Relaxed surfaces of MgTa2O6 (P42/mnm)

Miller indices refer to the conventional cell with roughly a = 4.7 Å, c = 9.2 Å. A slab's termination, or an adsorbate's site, needn't be the most stable one. Unless it was free, the lattice is the bulk crystal's, which may come from another functional.

A (110) slab (8 Mg, 48 O and 16 Ta atoms), relaxed in r2SCAN+rVV10:
72
Lattice="6.6607 0 0 0 9.1772 0 0 0 27.5837" pbc="T T F"
O 0 0 7.329
O 0 2.969 7.372
O 0 6.208 7.372
Ta 0 1.549 8.47
Mg 0 4.589 8.486
Ta 0 7.628 8.47
O 2.052 1.642 8.645
O 4.608 1.642 8.645
O 2.052 7.536 8.645
O 4.608 7.536 8.645
O 2.106 4.589 8.674
O 4.554 4.589 8.674
Mg 3.33 0 8.974
Ta 3.33 3.041 9.019
Ta 3.33 6.136 9.019
O 0 0 9.893
O 0 2.973 10.053
O 0 6.205 10.053
O 3.33 3.027 10.855
O 3.33 6.15 10.855
O 3.33 0 10.969
Mg 0 0 11.858
Ta 0 3.052 11.929
Ta 0 6.125 11.929
O 1.366 1.619 12.093
O 5.295 1.619 12.093
O 1.267 4.589 12.076
O 5.393 4.589 12.076
O 1.366 7.558 12.093
O 5.295 7.558 12.093
Ta 3.33 1.523 12.302
Mg 3.33 4.589 12.315
Ta 3.33 7.655 12.302
O 3.33 0 13.528
O 3.33 2.968 13.542
O 3.33 6.209 13.542
O 0 2.968 14.042
O 0 6.209 14.042
O 0 0 14.056
Ta 0 1.523 15.281
Mg 0 4.589 15.269
Ta 0 7.655 15.281
O 1.965 1.619 15.491
O 4.696 1.619 15.491
O 2.063 4.589 15.507
O 4.598 4.589 15.507
O 1.965 7.558 15.491
O 4.696 7.558 15.491
Mg 3.33 0 15.726
Ta 3.33 3.052 15.655
Ta 3.33 6.125 15.655
O 0 0 16.614
O 0 3.027 16.729
O 0 6.15 16.729
O 3.33 2.973 17.531
O 3.33 6.205 17.531
O 3.33 0 17.691
Mg 0 0 18.609
Ta 0 3.041 18.565
Ta 0 6.136 18.565
O 1.278 1.642 18.939
O 5.383 1.642 18.939
O 1.224 4.589 18.909
O 5.437 4.589 18.909
O 1.278 7.536 18.939
O 5.383 7.536 18.939
Ta 3.33 1.549 19.114
Mg 3.33 4.589 19.097
Ta 3.33 7.628 19.114
O 3.33 2.969 20.211
O 3.33 6.208 20.211
O 3.33 0 20.255

A (100) slab (6 Mg, 36 O and 12 Ta atoms), relaxed in r2SCAN+rVV10:
54
Lattice="4.7098 0 0 0 9.1772 0 0 0 28.5786" pbc="T T F"
O 0.57 1.673 7.351
O 0.57 7.505 7.351
O 0.849 4.589 7.476
Mg 0.07 0 8.322
Ta 0.165 3.057 8.434
Ta 0.165 6.12 8.434
O 3.628 4.589 9.063
O 3.642 1.639 9.281
O 3.642 7.538 9.281
O 1.445 0 9.895
O 1.385 2.996 9.855
O 1.385 6.181 9.855
Mg 2.448 4.589 10.724
Ta 2.43 1.519 10.755
Ta 2.43 7.658 10.755
O 3.325 0 11.634
O 3.367 2.983 11.678
O 3.367 6.194 11.678
O 1.003 1.612 12.174
O 0.96 4.589 12.221
O 1.003 7.565 12.174
Mg 0.066 0 13.129
Ta 0.061 3.049 13.107
Ta 0.061 6.128 13.107
O 3.785 1.607 14.045
O 3.851 4.589 13.987
O 3.785 7.57 14.045
O 1.43 2.981 14.534
O 1.43 6.196 14.534
O 1.496 0 14.592
Mg 2.421 4.589 15.45
Ta 2.416 1.54 15.472
Ta 2.416 7.637 15.472
O 3.315 0 16.358
O 3.358 2.977 16.404
O 3.358 6.2 16.404
O 1.013 1.605 16.9
O 0.97 4.589 16.945
O 1.013 7.572 16.9
Ta 0.076 3.069 17.823
Ta 0.076 6.108 17.823
Mg 0.093 0 17.855
O 3.74 1.592 18.724
O 3.8 4.589 18.684
O 3.74 7.585 18.724
O 1.287 2.95 19.298
O 1.287 6.227 19.298
O 1.273 0 19.516
Ta 2.52 1.532 20.144
Ta 2.52 7.646 20.144
Mg 2.425 4.589 20.257
O 3.204 0 21.102
O 2.925 2.916 21.228
O 2.925 6.261 21.228
